Relaxed point defects in PtB (R-3m)

Each is one defect in a periodic cell, named by the atoms that it adds and removes. Nearby atoms may have rearranged, and its site needn't be the most stable one. Unless it was free, the lattice is the bulk crystal's, which may come from another functional.

Pd in place of one Pt atom (B36PdPt35), relaxed in r2SCAN:
72
Lattice="7.6975 0.8888 5.6706 3.079 7.1106 -5.6706 0 8.8883 5.6706" pbc="T T T"
Pt 4.635 8.008 -4.029
Pd 3.078 7.109 -1.697
Pt 3.081 12.438 -1.652
Pt 1.549 4.468 -1.65
Pt 6.129 7.106 -1.647
Pt 4.603 9.75 -1.648
B 3.077 3.563 -0.487
B 1.554 6.231 -0.468
B 4.599 6.23 -0.467
B 7.687 6.222 -0.49
B 3.078 8.867 -0.467
B 6.149 8.881 -0.483
B 4.616 11.541 -0.49
B 3.074 14.223 -0.498
B 1.542 4.444 0.491
B 4.618 4.448 0.491
B 3.08 7.108 0.458
B 6.159 7.111 0.495
B 9.242 7.114 0.485
B 4.619 9.772 0.494
B 7.69 9.784 0.482
B 3.079 12.43 0.48
B 6.158 12.445 0.493
B 4.615 15.113 0.488
Pt 7.705 6.227 1.65
Pt 9.226 8.898 1.641
Pt 3.079 14.203 1.64
Pt 3.08 3.554 1.654
Pt 6.158 3.56 1.65
Pt 1.544 6.221 1.659
Pt 4.616 6.225 1.661
Pt 3.08 8.88 1.66
Pt 6.162 8.89 1.656
Pt 4.618 11.553 1.651
Pt 7.7 11.558 1.652
Pt 6.153 14.225 1.651
Pt 4.607 2.662 4.021
Pt 7.696 2.675 4.017
Pt 3.075 5.327 4.026
Pt 6.158 5.337 4.022
Pt 1.54 8 4.021
Pt 4.626 8 4.027
Pt 7.725 8.001 4.023
Pt 9.252 10.642 4.022
Pt 3.081 10.672 4.018
Pt 6.164 10.67 4.023
Pt 7.697 13.328 4.022
Pt 4.606 13.356 4.021
B 6.158 1.779 5.174
B 4.619 4.444 5.182
B 7.702 4.452 5.18
B 3.079 7.11 5.183
B 6.169 7.114 5.182
B 1.535 9.779 5.174
B 4.621 9.78 5.181
B 7.702 9.776 5.185
B 9.237 12.434 5.177
B 6.15 12.451 5.181
B 3.09 10.673 6.15
B 7.7 2.662 6.155
B 6.164 5.332 6.16
B 4.62 8 6.163
B 7.701 8.001 6.164
B 6.158 10.671 6.16
B 9.238 10.661 6.164
B 7.699 13.336 6.159
Pt 7.701 4.436 7.32
Pt 6.159 7.109 7.321
Pt 4.618 9.779 7.322
Pt 7.693 9.78 7.323
Pt 9.235 12.442 7.319
Pt 6.147 8.889 9.688
